Relaxed surfaces of PtPb2O6 (P42/mnm)

Miller indices refer to the conventional cell with roughly a = 4.8 Å, c = 9.9 Å. A slab's termination, or an adsorbate's site, needn't be the most stable one. Unless it was free, the lattice is the bulk crystal's, which may come from another functional.

A (110) slab (36 O, 12 Pb and 6 Pt atoms), relaxed in r2SCAN:
54
Lattice="6.8463 0 0 0 9.9736 0 0 0 24.0932" pbc="T T F"
O 0 0 7.241
O 0 3.504 7.341
O 0 6.47 7.341
Pb 0 1.662 8.5
Pb 0 8.311 8.5
O 2.183 1.53 8.58
O 4.663 1.53 8.58
Pb 3.423 3.312 8.648
Pt 0 4.987 8.594
Pb 3.423 6.662 8.648
O 2.183 8.444 8.58
O 4.663 8.444 8.58
Pt 3.423 0 8.662
O 1.995 4.987 8.661
O 4.852 4.987 8.661
O 0 3.391 9.88
O 0 6.583 9.88
O 0 0 10.064
O 3.423 0 10.615
O 3.423 3.439 10.788
O 3.423 6.535 10.788
Pt 0 0 12.047
O 1.264 1.543 12.047
O 5.582 1.543 12.047
Pb 3.423 1.678 12.047
Pb 0 3.332 12.047
O 1.423 4.987 12.047
Pt 3.423 4.987 12.047
O 5.424 4.987 12.047
Pb 0 6.641 12.047
Pb 3.423 8.296 12.047
O 1.264 8.431 12.047
O 5.582 8.431 12.047
O 3.423 3.439 13.305
O 3.423 6.535 13.305
O 3.423 0 13.478
O 0 0 14.029
O 0 3.391 14.213
O 0 6.583 14.213
Pt 3.423 0 15.431
Pb 3.423 3.312 15.446
O 1.995 4.987 15.433
O 4.852 4.987 15.433
Pb 3.423 6.662 15.446
O 2.183 1.53 15.514
O 4.663 1.53 15.514
Pt 0 4.987 15.499
O 2.183 8.444 15.514
O 4.663 8.444 15.514
Pb 0 1.662 15.594
Pb 0 8.311 15.594
O 0 3.504 16.752
O 0 6.47 16.752
O 0 0 16.852

A (110) slab with H2O added as an adsorbate (2 H, 37 O, 12 Pb and 6 Pt atoms), relaxed in r2SCAN with the first 36 atoms held:
57
Lattice="6.8463 0 0 0 9.9736 0 0 0 24.0932" pbc="T T F"
O 0 0 5.991
O 0 3.504 6.091
O 0 6.47 6.091
Pb 0 1.662 7.25
Pb 0 8.311 7.25
O 2.183 1.53 7.33
O 4.663 1.53 7.33
Pt 0 4.987 7.344
O 2.183 8.444 7.33
O 4.663 8.444 7.33
Pt 3.423 0 7.412
Pb 3.423 3.312 7.398
O 1.995 4.987 7.411
O 4.852 4.987 7.411
Pb 3.423 6.662 7.398
O 0 3.391 8.63
O 0 6.583 8.63
O 0 0 8.814
O 3.423 0 9.365
O 3.423 3.439 9.538
O 3.423 6.535 9.538
Pt 0 0 10.797
O 1.264 1.543 10.797
O 5.582 1.543 10.797
Pb 3.423 1.678 10.797
Pb 0 3.332 10.797
O 1.423 4.987 10.797
Pt 3.423 4.987 10.797
O 5.424 4.987 10.797
Pb 0 6.641 10.797
Pb 3.423 8.296 10.797
O 1.264 8.431 10.797
O 5.582 8.431 10.797
O 3.423 3.439 12.055
O 3.423 6.535 12.055
O 3.423 0 12.228
O 0.148 -0.001 12.853
O 0.293 3.427 12.944
O 0.269 6.538 12.944
O 4.764 1.53 13.974
O 4.956 4.974 13.975
O 4.774 8.438 13.953
Pb 3.505 3.302 14.202
Pt 0.062 4.981 14.24
Pb 3.53 6.664 14.207
Pt 3.562 9.965 14.234
Pb 0.098 1.7 14.269
Pb 0.098 8.263 14.274
O 2.097 4.988 14.476
O 2.284 8.443 14.48
O 2.289 1.5 14.585
O 6.727 3.478 15.479
O 6.71 6.482 15.478
O 6.741 9.972 15.698
H 5.809 0.009 16.033
O 4.006 9.885 16.155
H 3.327 0.401 16.637

A (110) slab with H2O added as an adsorbate (2 H, 37 O, 12 Pb and 6 Pt atoms), relaxed in r2SCAN with the first 36 atoms held:
57
Lattice="6.8463 0 0 0 9.9736 0 0 0 24.0932" pbc="T T F"
O 0 0 5.991
O 0 3.504 6.091
O 0 6.47 6.091
Pb 0 1.662 7.25
Pb 0 8.311 7.25
O 2.183 1.53 7.33
O 4.663 1.53 7.33
Pt 0 4.987 7.344
O 2.183 8.444 7.33
O 4.663 8.444 7.33
Pt 3.423 0 7.412
Pb 3.423 3.312 7.398
O 1.995 4.987 7.411
O 4.852 4.987 7.411
Pb 3.423 6.662 7.398
O 0 3.391 8.63
O 0 6.583 8.63
O 0 0 8.814
O 3.423 0 9.365
O 3.423 3.439 9.538
O 3.423 6.535 9.538
Pt 0 0 10.797
O 1.264 1.543 10.797
O 5.582 1.543 10.797
Pb 3.423 1.678 10.797
Pb 0 3.332 10.797
O 1.423 4.987 10.797
Pt 3.423 4.987 10.797
O 5.424 4.987 10.797
Pb 0 6.641 10.797
Pb 3.423 8.296 10.797
O 1.264 8.431 10.797
O 5.582 8.431 10.797
O 3.423 3.439 12.055
O 3.423 6.535 12.055
O 3.423 0 12.228
O 6.725 9.948 12.779
O 6.597 3.408 12.999
O 6.636 6.589 12.967
O 2.207 1.576 13.885
O 1.956 4.983 13.926
O 2.167 8.466 13.943
Pt 3.417 0.003 14.157
Pb 0.03 1.635 14.23
Pt 0 5.053 14.219
Pb 3.336 6.653 14.213
Pb 3.458 3.324 14.273
Pb 6.83 8.34 14.366
O 4.825 5.036 14.493
O 4.66 1.514 14.553
O 4.595 8.472 14.627
O 0.134 3.532 15.545
O 0.262 6.517 15.465
O 0.199 0.061 15.58
H 1.033 3.566 15.976
O 2.712 3.564 16.252
H 3.154 2.972 16.872

A (110) slab with NH3 added as an adsorbate (3 H, 1 N, 36 O, 12 Pb and 6 Pt atoms), relaxed in r2SCAN with the first 36 atoms held:
58
Lattice="6.8463 0 0 0 9.9736 0 0 0 24.0932" pbc="T T F"
O 0 0 5.991
O 0 3.504 6.091
O 0 6.47 6.091
Pb 0 1.662 7.25
Pb 0 8.311 7.25
O 2.183 1.53 7.33
O 4.663 1.53 7.33
Pt 0 4.987 7.344
O 2.183 8.444 7.33
O 4.663 8.444 7.33
Pt 3.423 0 7.412
Pb 3.423 3.312 7.398
O 1.995 4.987 7.411
O 4.852 4.987 7.411
Pb 3.423 6.662 7.398
O 0 3.391 8.63
O 0 6.583 8.63
O 0 0 8.814
O 3.423 0 9.365
O 3.423 3.439 9.538
O 3.423 6.535 9.538
Pt 0 0 10.797
O 1.264 1.543 10.797
O 5.582 1.543 10.797
Pb 3.423 1.678 10.797
Pb 0 3.332 10.797
O 1.423 4.987 10.797
Pt 3.423 4.987 10.797
O 5.424 4.987 10.797
Pb 0 6.641 10.797
Pb 3.423 8.296 10.797
O 1.264 8.431 10.797
O 5.582 8.431 10.797
O 3.423 3.439 12.055
O 3.423 6.535 12.055
O 3.423 0 12.228
O 0.146 9.971 12.812
O 0.276 3.407 12.963
O 0.284 6.569 12.965
O 4.758 1.541 13.954
O 4.951 4.989 13.959
O 4.756 8.429 13.955
Pb 3.515 3.318 14.181
Pt 0.048 4.987 14.245
Pb 3.505 6.654 14.179
Pt 3.559 9.973 14.223
Pb 0.095 1.666 14.31
Pb 0.092 8.307 14.316
O 2.085 4.982 14.501
O 2.308 1.531 14.581
O 2.305 8.444 14.581
O 6.682 3.483 15.483
O 6.69 6.487 15.489
O 6.709 0.004 15.627
H 5.04 0.006 16.237
N 3.989 9.972 16.211
H 3.588 0.82 16.654
H 3.599 9.145 16.653

A (110) slab (36 O, 12 Pb and 6 Pt atoms), relaxed in r2SCAN with the first 36 atoms held:
54
Lattice="6.8463 0 0 0 9.9736 0 0 0 24.0932" pbc="T T F"
O 0 0 5.991
O 0 3.504 6.091
O 0 6.47 6.091
Pb 0 1.662 7.25
Pb 0 8.311 7.25
O 2.183 1.53 7.33
O 4.663 1.53 7.33
Pt 0 4.987 7.344
O 2.183 8.444 7.33
O 4.663 8.444 7.33
Pt 3.423 0 7.412
Pb 3.423 3.312 7.398
O 1.995 4.987 7.411
O 4.852 4.987 7.411
Pb 3.423 6.662 7.398
O 0 3.391 8.63
O 0 6.583 8.63
O 0 0 8.814
O 3.423 0 9.365
O 3.423 3.439 9.538
O 3.423 6.535 9.538
Pt 0 0 10.797
O 1.264 1.543 10.797
O 5.582 1.543 10.797
Pb 3.423 1.678 10.797
Pb 0 3.332 10.797
O 1.423 4.987 10.797
Pt 3.423 4.987 10.797
O 5.424 4.987 10.797
Pb 0 6.641 10.797
Pb 3.423 8.296 10.797
O 1.264 8.431 10.797
O 5.582 8.431 10.797
O 3.423 3.439 12.055
O 3.423 6.535 12.055
O 3.423 0 12.228
O 0.113 0 12.785
O 0.244 3.398 12.969
O 0.249 6.577 12.97
O 4.654 1.527 13.918
O 4.88 4.991 13.917
O 4.651 8.444 13.92
Pt 3.426 0 14.171
Pb 3.446 3.309 14.207
Pt 6.813 4.988 14.231
Pb 3.434 6.666 14.206
Pb 6.835 1.664 14.338
Pb 6.832 8.31 14.339
O 2.01 4.985 14.51
O 2.227 1.501 14.63
O 2.224 8.477 14.631
O 6.552 3.502 15.464
O 6.559 6.473 15.466
O 6.645 0.001 15.585
